Relaxed crystal structures

Ca2Co2GaC (Immm), relaxed in r2SCAN:
{"group": "Immm", "cell": {"a": 4.024, "b": 5.931, "c": 8.848}, "sites": [["Ca", "4i", 0, 0, 0.3113], ["Co", "4g", 0, 0.2089, 0], ["Ga", "2b", 0, 0.5, 0.5], ["C", "2d", 0.5, 0, 0.5]]}

Ca2Co4GaSi3 (P4mm), relaxed in r2SCAN:
{"group": "P4mm", "cell": {"a": 3.896, "c": 9.98}, "sites": [["Ca", "1a", 0, 0, 0], ["Ca", "1b", 0.5, 0.5, 0.5018], ["Co", "2c", 0.5, 0, 0.2407], ["Co", "2c", 0.5, 0, 0.7525], ["Si", "1b", 0.5, 0.5, 0.1337], ["Ga", "1a", 0, 0, 0.3703], ["Si", "1a", 0, 0, 0.6396], ["Si", "1b", 0.5, 0.5, 0.8666]]}

Ca2Co4GaP3 (P4mm), relaxed in r2SCAN:
{"group": "P4mm", "cell": {"a": 3.836, "c": 9.905}, "sites": [["Ca", "1a", 0, 0, 0], ["Ca", "1b", 0.5, 0.5, 0.5115], ["Co", "2c", 0.5, 0, 0.2391], ["Co", "2c", 0.5, 0, 0.7561], ["P", "1b", 0.5, 0.5, 0.1378], ["Ga", "1a", 0, 0, 0.3765], ["P", "1a", 0, 0, 0.6425], ["P", "1b", 0.5, 0.5, 0.8661]]}

Ca2Ni4GaSi3 (P4mm), relaxed in r2SCAN:
{"group": "P4mm", "cell": {"a": 3.975, "c": 9.812}, "sites": [["Ca", "1a", 0, 0, 0], ["Ca", "1b", 0.5, 0.5, 0.506], ["Ni", "2c", 0.5, 0, 0.2424], ["Ni", "2c", 0.5, 0, 0.7549], ["Si", "1b", 0.5, 0.5, 0.13], ["Ga", "1a", 0, 0, 0.375], ["Si", "1a", 0, 0, 0.6406], ["Si", "1b", 0.5, 0.5, 0.871]]}

Ca2Co4GaP3 (Amm2), relaxed in r2SCAN:
{"group": "Amm2", "cell": {"a": 5.487, "b": 5.377, "c": 9.953}, "sites": [["Ca", "2a", 0, 0, 0.0054], ["Ca", "2b", 0.5, 0, 0.5], ["Co", "8f", 0.257, 0.2585, 0.2457], ["Ga", "2a", 0, 0, 0.3743], ["P", "2a", 0, 0, 0.6351], ["P", "2b", 0.5, 0, 0.1416], ["P", "2b", 0.5, 0, 0.861]]}

Ca6GaSiN2 (Fm-3m), relaxed in r2SCAN:
{"group": "Fm-3m", "cell": {"a": 9.634}, "sites": [["Ga", "4a", 0, 0, 0], ["Si", "4b", 0.5, 0.5, 0.5], ["N", "8c", 0.25, 0.25, 0.25], ["Ca", "24d", 0, 0.25, 0.25]]}

Ca6GaSiN2 (P4/mmm), relaxed in r2SCAN:
{"group": "P4/mmm", "cell": {"a": 4.815, "c": 9.643}, "sites": [["Ga", "1a", 0, 0, 0], ["Si", "1b", 0, 0, 0.5], ["Ca", "1c", 0.5, 0.5, 0], ["Ca", "1d", 0.5, 0.5, 0.5], ["N", "2h", 0.5, 0.5, 0.2465], ["Ca", "4i", 0, 0.5, 0.269]]}

Ca2Co2GaSi3 (Amm2), relaxed in r2SCAN:
{"group": "Amm2", "cell": {"a": 3.963, "b": 4.244, "c": 16.292}, "sites": [["Ca", "2a", 0, 0, 0.107], ["Ca", "2b", 0.5, 0, 0.8973], ["Co", "2a", 0, 0, 0.3207], ["Co", "2b", 0.5, 0, 0.6804], ["Si", "2a", 0, 0, 0.4575], ["Si", "2b", 0.5, 0, 0.5446], ["Ga", "2a", 0, 0, 0.7546], ["Si", "2b", 0.5, 0, 0.2502]]}

Ca2Co2GaSi3 (Amm2), relaxed in r2SCAN:
{"group": "Amm2", "cell": {"a": 3.954, "b": 3.976, "c": 17.155}, "sites": [["Ca", "2a", 0, 0, 0.104], ["Ca", "2b", 0.5, 0, 0.8832], ["Si", "2a", 0, 0, 0.3086], ["Si", "2b", 0.5, 0, 0.6769], ["Ga", "2a", 0, 0, 0.4581], ["Si", "2b", 0.5, 0, 0.533], ["Co", "2a", 0, 0, 0.7427], ["Co", "2b", 0.5, 0, 0.2439]]}

Ca2Ni2GaSi3 (Amm2), relaxed in r2SCAN:
{"group": "Amm2", "cell": {"a": 4.014, "b": 4.068, "c": 16.913}, "sites": [["Ca", "2a", 0, 0, 0.104], ["Ca", "2b", 0.5, 0, 0.883], ["Si", "2a", 0, 0, 0.3088], ["Si", "2b", 0.5, 0, 0.6766], ["Ga", "2a", 0, 0, 0.4573], ["Si", "2b", 0.5, 0, 0.5332], ["Ni", "2a", 0, 0, 0.7423], ["Ni", "2b", 0.5, 0, 0.2441]]}

CaCoGaSi (Cmcm), relaxed in r2SCAN:
{"group": "Cmcm", "cell": {"a": 3.855, "b": 17.552, "c": 4.06}, "sites": [["Ca", "4c", 0, 0.1141, 0.25], ["Si", "4c", 0, 0.3147, 0.25], ["Ga", "4c", 0, 0.4629, 0.25], ["Co", "4c", 0, 0.7486, 0.25]]}
